Relaxed structures: amorphous Si59Al25K16 oxide

A learned potential made each cell by melting and quenching, and DFT then relaxed it at 0 K.

A cell of the glass, with its volume free (Al10K6O64Si23), relaxed in r2SCAN+rVV10:
103
Lattice="11.5625 0 0 0 11.5625 0 0 0 11.5625" pbc="T T T"
O 8.862 5.605 0.053
O 2.438 4.071 0.375
O 7.132 2.726 0.562
Al 1.324 5.523 0.645
O 5.067 5.532 0.598
O 3.224 10.603 0.628
O 0.962 9.225 0.72
K 4.363 8.069 0.915
Si 8.521 2.07 0.965
Al 5.465 2.436 1.042
Al 1.427 2.696 1.137
O 8.253 9.807 1.185
O 5.107 0.793 1.453
Al 8.638 4.986 1.641
Si 3.609 0.232 1.734
O 2.585 1.455 1.656
O 9.331 3.294 1.726
O 1.827 6.844 1.743
O 0.661 4.277 1.825
O 8.244 0.859 2.02
Si 1.091 8.246 2.033
Si 5.52 5.101 2.141
Si 8.905 10.952 2.177
O 10.502 11.1 2.174
O 0.035 1.971 2.328
O 5.058 3.549 2.332
O 7.11 5.203 2.294
Si 7.772 8.912 2.499
O 8.64 7.571 2.619
O 11.185 7.892 2.609
Al 10.864 3.686 2.701
O 9.996 5.44 2.712
O 6.253 8.518 2.665
O 1.954 9.052 3.125
Si 11.248 0.625 3.16
O 4.866 6.129 3.233
Si 10.014 6.99 3.229
O 3.721 11.012 3.181
O 8.294 10.155 3.525
Al 5.486 7.603 3.974
Si 3.096 9.761 4.039
O 0.823 11.522 4.026
K 6.268 1.077 4.194
K 2.341 5.461 4.161
O 10.052 1.017 4.253
O 10.96 3.508 4.441
O 4.179 8.636 4.382
O 9.954 7.027 4.828
Si 10.105 2.37 5.159
O 8.525 2.825 5.208
O 11.509 9.032 5.316
O 6.379 7.601 5.487
O 2.545 10.214 5.494
Al 0.827 10.512 5.456
O 7.491 5.269 5.637
Si 10.896 7.725 5.961
K 8.823 10.469 6.247
Si 8.114 3.956 6.292
O 0.448 6.569 6.289
Si 6.724 6.418 6.526
O 10.618 2.023 6.661
O 6.754 0.602 6.846
O 0.05 11.178 6.853
O 9.478 4.456 7.015
O 2.589 5.344 7.047
O 5.427 5.646 7.076
K 4.533 9.341 7.075
O 10.03 8.053 7.275
O 7.134 3.269 7.372
Si 1.161 5.866 7.555
Si 11.187 0.883 7.686
O 7.568 6.916 7.834
Si 6.696 1.759 7.902
Al 4.019 5.588 7.99
O 0.316 4.574 8.105
Si 10.316 4.336 8.374
O 5.213 2.063 8.542
Al 9.116 7.309 8.513
O 0.793 1.507 8.582
O 9.962 0.536 8.737
O 1.286 6.988 8.749
O 3.898 7.146 8.811
O 9.802 5.682 9.18
O 7.634 1.615 9.254
O 9.852 3.109 9.297
O 3.968 4.335 9.311
Si 9.198 1.648 9.642
Si 4.214 2.683 9.611
Si 2.563 7.351 9.706
O 2.983 1.693 9.768
K 7.016 4.639 9.958
Si 1.431 1.267 10.054
O 9.448 7.79 10.176
O 2.562 8.875 10.278
O 1.37 11.224 10.411
Si 9.995 6.379 10.768
O 2.68 6.258 10.905
O 4.765 3.038 11.097
O 9.31 1.461 11.246
O 0.732 2.126 11.18
Al 3.804 4.792 11.182
O 11.462 6.125 11.318
Si 1.977 10.028 11.299

A cell of the glass, with its volume free (Al10K6O64Si23), relaxed in r2SCAN+rVV10:
103
Lattice="11.4413 0 0 0 11.4413 0 0 0 11.4413" pbc="T T T"
O 11.36 6.014 0.046
K 8.534 3.326 0.143
Al 5.986 5.528 0.195
O 6.493 7.207 0.426
O 11.035 9.088 0.513
O 2.764 7.402 0.678
O 8.46 10.265 0.661
O 3.606 9.928 0.846
Si 4.416 11.348 0.9
Si 7.442 0.017 0.997
O 6.157 4.222 1.365
O 5.921 11.005 1.44
Si 0.044 5.758 1.612
Si 2.994 8.671 1.65
O 3.596 0.963 1.781
O 10.207 4.76 2.043
Si 0.047 8.766 1.983
O 1.399 5.005 2.05
K 8.404 7.869 2.214
O 8.023 0.861 2.346
O 11.246 7.189 2.35
O 1.585 9.139 2.288
O 3.914 3.59 2.791
Si 5.402 4.323 2.773
O 3.891 8.219 2.895
O 5.089 5.89 2.979
O 10.557 9.663 2.98
Al 3.513 1.817 3.223
Al 2.321 4.327 3.319
O 0.482 0.433 3.521
O 1.935 2.576 3.587
Si 10.149 4.227 3.594
O 10.842 2.78 3.743
Si 4.925 7.319 3.701
O 6.35 8.095 3.743
Si 8.051 0.475 3.942
O 6.125 3.6 3.988
O 7.261 10.52 4.058
Si 10.908 10.746 4.101
Si 0.623 1.863 4.261
O 8.754 4.227 4.335
O 11.05 5.316 4.403
O 9.552 0.123 4.537
O 4.049 0.83 4.496
O 2.374 5.098 4.836
Si 6.497 9.329 4.823
O 10.057 7.857 4.924
O 7.404 1.585 4.955
O 4.97 9.832 5.08
O 4.487 7.064 5.218
Si 6.535 2.92 5.393
O 0.203 10.092 5.379
Si 10.681 6.483 5.459
Si 4.147 11.127 5.612
O 0.875 1.694 5.824
O 2.285 8.383 5.918
O 7.382 8.748 6.026
Al 8.854 4.398 6.116
O 5.175 2.645 6.241
O 2.634 10.854 6.177
Si 1.865 5.442 6.318
Al 8.894 7.98 6.292
Si 1.475 9.73 6.304
O 7.245 3.921 6.431
O 9.268 6.123 6.362
O 0.545 6.422 6.408
Si 3.626 7.621 6.478
O 4.987 0.174 6.898
O 9.992 3.494 6.997
O 1.436 4.078 7.099
O 3.056 6.212 7.129
Al 1.673 2.268 7.275
K 9.955 0.69 7.503
Si 4.813 1.669 7.498
O 4.524 8.473 7.452
O 9.841 8.617 7.539
O 0.835 9.697 7.812
O 3.264 1.965 7.857
Al 11.285 3.793 8.073
K 5.7 5.219 8.149
O 0.519 2.251 8.579
Si 10.963 8.998 8.591
O 5.766 1.802 8.782
Al 5.367 8.693 8.989
O 11.158 5.118 9.128
O 6.711 7.578 9.123
O 0.155 7.743 9.401
O 5.851 10.289 9.393
O 10.315 10.085 9.597
K 2.597 10.322 9.739
Al 5.935 0.469 9.948
O 4.026 7.987 9.941
O 2.066 6.065 9.997
Si 0.442 6.256 9.969
O 7.335 5.416 10.447
Si 7.438 7.1 10.489
K 3.062 2.988 10.555
Si 3.36 6.768 10.72
O 8.84 7.829 10.755
O 4.422 0.58 10.876
O 4.366 5.502 10.971
O 7.234 0.943 11.113
Al 9.579 9.395 11.052

A cell of the glass, with its volume free (Al9K7O63Si23), relaxed in r2SCAN+rVV10:
102
Lattice="11.4076 0 0 0 11.4076 0 0 0 11.4076" pbc="T T T"
O 8.432 5.463 0.139
Si 1.08 4.307 0.198
Si 0.94 1.536 0.351
O 4.386 6.708 0.407
O 10.751 1.648 0.451
Si 9.654 4.87 0.937
O 6.334 11.005 0.975
O 6.22 8.316 1.147
K 3.116 10.314 1.454
O 9.236 3.465 1.642
O 1.139 4.115 1.8
O 1.583 1.534 1.879
O 10.164 5.854 2.099
Al 6.423 9.756 2.119
K 10.431 10.006 2.174
O 9.034 0.912 2.719
Si 9.54 2.445 2.84
Si 1.175 2.837 2.776
K 4.981 6.779 3.293
O 7.735 9.739 3.281
O 5.122 10.038 3.264
O 11.091 2.569 3.39
O 8.609 7.367 3.509
Si 9.911 6.388 3.612
O 2.248 8.867 3.558
O 2.194 5.855 3.666
O 2.245 3.149 3.929
O 11.159 7.335 3.931
Al 1.447 7.377 4.053
O 6.237 0.916 4.156
Al 7.976 0.994 4.162
O 8.536 2.778 4.15
Si 8.17 8.633 4.395
Si 5.356 11.035 4.527
Si 2.512 4.616 4.627
O 9.566 5.23 4.663
O 4.075 4.773 4.998
Al 2.942 9.284 5.108
O 3.828 11.129 5.144
Al 8.364 4.154 5.309
O 9.356 9.297 5.261
O 6.68 4.56 5.36
O 7.011 8.055 5.409
O 8.789 0.45 5.586
O 4.435 8.51 5.602
O 1.965 7.651 5.739
O 1.471 4.525 5.894
O 6.154 10.43 5.856
K 11.135 1.979 6.064
Si 5.285 4.749 6.117
Si 5.865 8.866 6.22
O 1.979 10.274 6.365
Si 9.242 10.508 6.385
O 10.853 10.828 6.717
O 8.86 3.496 6.853
O 5.25 6.129 6.936
Al 3.317 11.389 6.86
O 4.876 3.466 7.038
O 2.963 1.622 7.124
Si 1.731 7.547 7.334
Si 0.69 10.079 7.378
Si 1.187 4.61 7.49
O 0.428 8.502 7.622
O 8.378 10.184 7.643
K 7.225 1.35 7.768
Si 3.637 2.854 7.903
O 11.15 4.052 7.916
O 1.188 6.152 7.924
O 5.756 8.641 7.909
O 3.082 7.961 8.059
O 2.408 3.869 8.224
Al 4.562 7.047 8.215
O 4.216 10.698 8.154
Si 9.516 3.946 8.27
O 8.853 5.319 8.833
O 1.282 10.638 8.759
Si 5.229 9.856 9.034
O 4.355 2.443 9.281
O 9.382 2.756 9.341
O 4.12 5.871 9.395
O 10.549 0.19 9.655
O 6.23 10.933 9.736
O 6.514 4.005 9.86
K 10.983 6.99 9.873
K 8.683 9.5 9.974
Al 7.555 5.397 10.051
Si 0.379 10.69 10.143
O 6.617 6.924 10.214
O 4.825 8.819 10.251
Al 9.68 1.46 10.446
Si 5.292 3.137 10.422
O 8.175 0.743 10.864
Si 3.719 5.522 10.886
O 11.331 9.357 10.863
O 1.475 2.863 10.959
O 1.429 0.141 11.124
Si 6.634 0.454 11.087
O 2.091 5.47 11.115
O 5.779 1.82 11.227
Si 5.592 7.675 11.219
O 10.945 4.731 11.302
O 4.33 4.083 11.357

A cell of the glass, with its volume free (Al10K6O64Si23), relaxed in r2SCAN+rVV10:
103
Lattice="11.5939 0 0 0 11.5939 0 0 0 11.5939" pbc="T T T"
O 7.505 5.43 0
O 6.508 8.12 0.209
O 1.456 0.186 0.286
O 7.956 10.278 0.368
O 2.285 4.979 0.489
K 10.25 5.332 0.84
Al 0.495 10.392 0.839
O 10.445 11.058 0.967
O 2.585 2.515 1.209
K 5.314 0.451 1.441
Si 1.782 1.163 1.497
Al 9.901 1.421 1.504
Si 8.975 10.569 1.572
Si 2.455 4.042 1.828
O 0.247 1.57 2.091
O 8.653 0.416 2.286
O 9.963 3.022 2.416
O 1.071 9.799 2.36
O 0.921 4.082 2.518
O 2.612 0.369 2.642
O 9.074 9.323 2.618
O 3.645 4.533 2.705
K 2.877 7.216 2.833
K 6.147 4.595 2.915
Si 11.459 2.95 2.994
Si 1.907 10.675 3.414
O 5.553 10.943 3.703
O 3.118 9.719 3.931
O 10.328 7.489 4.113
Si 9.333 8.804 4.153
O 5.288 8.403 4.501
Si 4.658 9.919 4.47
O 0.897 11.306 4.461
O 11.493 2.684 4.564
K 7.736 0.188 4.694
O 7.908 8.268 4.763
O 9.953 10.02 5.013
O 0.796 6.114 5.17
O 3.497 6.03 5.316
O 6.18 6.162 5.262
Si 6.489 7.788 5.4
Si 10.909 6.769 5.472
O 5.145 3.841 5.563
Al 11.42 10.748 5.675
O 4.846 1.253 5.95
Si 4.884 5.437 5.959
Si 0.15 2.177 6.063
O 4.452 10.226 6.085
O 1.719 1.781 6.237
O 9.824 5.854 6.221
Si 2.093 6.12 6.197
O 10.877 0.765 6.387
O 11.156 7.978 6.555
Si 5.021 2.688 6.681
O 0.934 10.076 6.83
O 2.126 7.609 6.885
Si 4.618 11.541 6.931
O 6.387 8.101 6.972
O 8.201 1.006 7.105
O 11.255 3.203 7.175
O 2.131 4.888 7.215
Si 0.883 8.566 7.329
O 3.648 2.856 7.621
O 4.782 5.414 7.562
Si 2.44 1.67 7.68
O 3.293 0.29 7.83
Al 9.749 0.624 7.791
O 6.222 2.539 7.752
Al 9.927 6.343 7.919
O 5.899 11.502 7.929
Si 6.967 1.12 8.126
O 8.928 7.817 8.131
O 0.024 6.157 8.301
Al 3.431 4.616 8.374
Al 7.191 7.774 8.444
O 9.815 10.652 8.403
O 1.414 1.893 8.869
Al 11.561 2.896 8.866
O 0.789 8.6 8.945
O 10.018 1.921 9.095
Al 9.209 9.272 9.165
O 9.288 5.504 9.334
O 6.788 6.313 9.448
O 7.597 1.057 9.632
O 2.374 5.852 9.641
O 7.42 9.17 9.603
Si 0.698 5.663 9.653
O 7.867 3.523 9.882
O 3.932 4.045 9.989
O 0.253 4.155 10.015
Si 7.914 5.137 10.03
Si 8.704 2.154 10.13
K 3.034 10.34 10.058
Si 0.115 8.295 10.397
O 10.162 8.693 10.478
O 0.242 6.71 10.823
Si 3.351 5.239 10.893
O 5.433 10.458 11.013
Si 6.717 9.572 11.124
Al 6.182 6.575 11.212
O 4.515 6.207 11.425
O 1.005 9.133 11.405
O 9.299 2.016 11.585

A cell of the glass, with its volume free (Al10K6O64Si23), relaxed in r2SCAN+rVV10:
103
Lattice="11.4908 0 0 0 11.4908 0 0 0 11.4908" pbc="T T T"
Al 8.19 1.16 0.08
Si 2.315 5.494 0.109
Si 8.879 10.406 0.231
O 8.972 2.659 0.269
Si 4.606 3.669 0.434
O 3.047 4.085 0.42
O 5.579 4.919 0.41
Si 10.929 8.213 0.545
Al 4.58 7.521 0.736
O 10.271 9.714 0.728
O 8.169 5.876 0.842
O 1.011 8.454 0.86
K 0.037 0.631 1.231
O 10.927 4.136 1.162
O 3.56 8.95 1.198
O 1.395 5.88 1.327
O 8.366 11.445 1.433
O 10.118 7.399 1.734
O 4.864 2.838 1.813
K 5.266 11.362 1.754
Si 2.145 8.767 2.017
Si 8.878 6.396 2.147
O 5.263 7.145 2.277
O 1.602 10.135 2.686
Si 10.872 4.318 2.773
Al 1.921 5.915 2.929
O 9.549 5.225 3.081
Al 4.852 3.931 3.183
O 7.781 7.108 3.178
O 2.206 7.619 3.197
O 3.236 4.776 3.316
O 10.693 2.819 3.394
O 6.23 4.925 3.422
Si 6.218 6.534 3.388
K 9.038 9.696 3.51
O 0.587 4.998 3.653
O 11.45 0.378 3.979
Al 0.971 10.471 4.273
Si 0.03 1.907 4.473
O 1.56 2.392 4.557
O 4.378 3.009 4.64
Al 2.66 3.689 4.617
O 5.616 6.994 4.857
O 11.419 9.304 5.147
O 2.396 10.612 5.233
O 4.71 0.495 5.781
K 9.794 5.237 5.797
Al 5.164 2.148 5.933
O 10.751 2.09 5.901
O 2.657 4.697 6.041
K 2.216 7.778 5.998
O 6.768 2.568 6.341
O 9.096 8.79 6.309
Si 3.419 11.174 6.292
Si 5.765 6.597 6.416
Si 10.58 9.494 6.534
O 10.365 11.083 6.706
O 5.21 5.105 6.787
O 7.328 6.858 6.786
O 6.576 9.38 6.853
Si 10.328 1.126 7.144
Si 3.758 4.505 7.188
O 3.893 9.898 7.191
O 2.62 0.648 7.349
O 4.806 7.559 7.328
Si 7.835 8.371 7.253
O 4.061 2.837 7.392
O 8.825 1.474 7.57
Si 7.714 2.639 7.638
Si 5.204 9.124 7.709
O 8.513 4.047 7.818
O 11.216 8.842 7.844
O 0.956 6.613 8.223
O 11.373 1.376 8.349
O 0.661 3.897 8.307
O 9.693 6.307 8.255
Si 3.355 1.624 8.388
O 3.103 5.049 8.544
Si 1.485 5.225 8.806
Al 10.934 7.399 8.807
O 8 8.456 8.837
O 4.639 0.884 9.048
O 6.837 2.392 8.97
Si 8.825 5.167 9.004
Si 0.631 2.518 9.188
O 5.41 9.337 9.282
O 2.218 2.131 9.401
O 7.433 5.587 9.655
Si 5.75 1.726 9.939
K 2.432 8.743 9.894
O 9.825 4.553 10.143
Al 6.825 8.677 10.131
O 1.287 5.242 10.387
O 10.842 7.711 10.52
O 9.15 0.036 10.583
O 4.781 2.838 10.556
O 11.436 2.598 10.652
O 6.496 0.968 11.126
O 5.988 7.46 11.117
Al 6.831 5.883 11.244
Si 10.234 3.533 11.313
O 3.379 6.658 11.283
O 7.719 9.356 11.438

A cell of the glass, with its volume free (Al10K6O64Si23), relaxed in r2SCAN+rVV10:
103
Lattice="11.7111 0 0 0 11.7111 0 0 0 11.7111" pbc="T T T"
O 8.385 7.698 0.133
O 2.608 1.043 0.293
Al 9.045 1.626 0.544
O 0.99 10.741 0.461
O 8.984 3.341 0.692
Si 2.54 11.149 0.738
K 2.526 4.503 0.766
Al 11.432 0.07 1.014
O 5.128 5.381 0.992
O 10.1 10.623 1.136
O 9.866 5.739 1.163
O 5.454 7.795 1.205
Si 8.846 6.961 1.473
Si 9.884 4.19 1.712
O 11.424 3.621 1.826
Si 5.753 6.462 2.051
O 8.96 0.912 2.151
O 2.874 10.802 2.236
O 7.471 6.246 2.255
O 0.169 1.006 2.413
O 7.531 10.487 2.415
Si 9.101 10.998 2.371
O 9.497 7.956 2.51
Si 0.392 2.527 2.868
O 1.993 2.878 2.858
K 0.639 9.598 3.121
O 9.222 4.182 3.183
O 4.207 1.313 3.284
Al 3.886 11.322 3.529
O 5.216 6.337 3.576
O 4.19 3.954 3.688
O 5.21 10.191 3.698
O 9.735 10.318 3.712
Si 3.346 2.569 3.755
Al 8.043 5.274 3.771
Si 6.783 10.322 3.852
Al 9.234 8.626 4.09
O 11.451 2.826 4.328
O 6.724 4.381 4.389
Si 5.204 4.932 4.489
O 7.535 8.99 4.635
K 8.3 1.972 4.723
O 8.85 6.514 4.684
O 2.855 11.065 4.879
O 7.146 11.359 5.069
O 2.852 2.362 5.263
O 11.248 5.352 5.316
O 10.601 8.101 5.294
Si 10.161 6.52 5.649
O 0.335 10.485 5.561
Si 11.271 3.726 5.676
K 4.564 8.391 5.872
O 4.777 5.273 5.978
Si 1.791 10.976 6.039
Al 7.717 10.101 6.191
O 9.912 3.38 6.461
Al 10.893 9.562 6.475
Si 2.032 2.241 6.624
O 0.816 3.315 6.613
O 9.308 10.081 6.725
O 1.606 0.688 6.833
O 2.377 9.741 6.984
O 9.736 6.454 7.18
O 6.591 9.448 7.341
O 7.066 6.075 7.457
Al 5.421 5.554 7.59
O 3.001 2.675 7.819
O 11.705 9.184 7.987
Al 9.476 3.197 8.161
Si 8.501 6.049 8.167
O 4.413 6.867 8.168
Si 1.575 9.07 8.239
O 8.289 1.928 8.305
O 1.911 7.523 8.516
O 5.003 4.198 8.692
O 8.755 4.618 8.817
Si 3.469 3.749 8.907
Si 6.466 9.968 8.856
O 7.333 11.331 8.931
O 2.552 5.083 8.952
Si 3.123 6.615 9.09
O 4.873 10.044 9.155
O 10.748 2.792 9.287
O 8.669 7.18 9.337
O 10.037 0.256 9.409
Si 8.406 0.741 9.373
O 2.153 9.885 9.509
O 3.472 0.46 9.571
O 0.992 1.204 9.906
Si 3.565 10.582 9.895
Si 11.096 1.415 9.978
O 7.091 9.082 10.061
O 3.124 2.961 10.328
K 10.382 9.368 10.325
Si 2.518 1.446 10.425
Si 7.565 7.594 10.435
O 6.36 6.551 10.504
K 6.88 3.762 10.608
O 3.461 6.845 10.672
O 8.066 1.187 10.899
Al 4.961 6.775 11.517
O 3.624 10.385 11.499
O 10.759 1.311 11.618
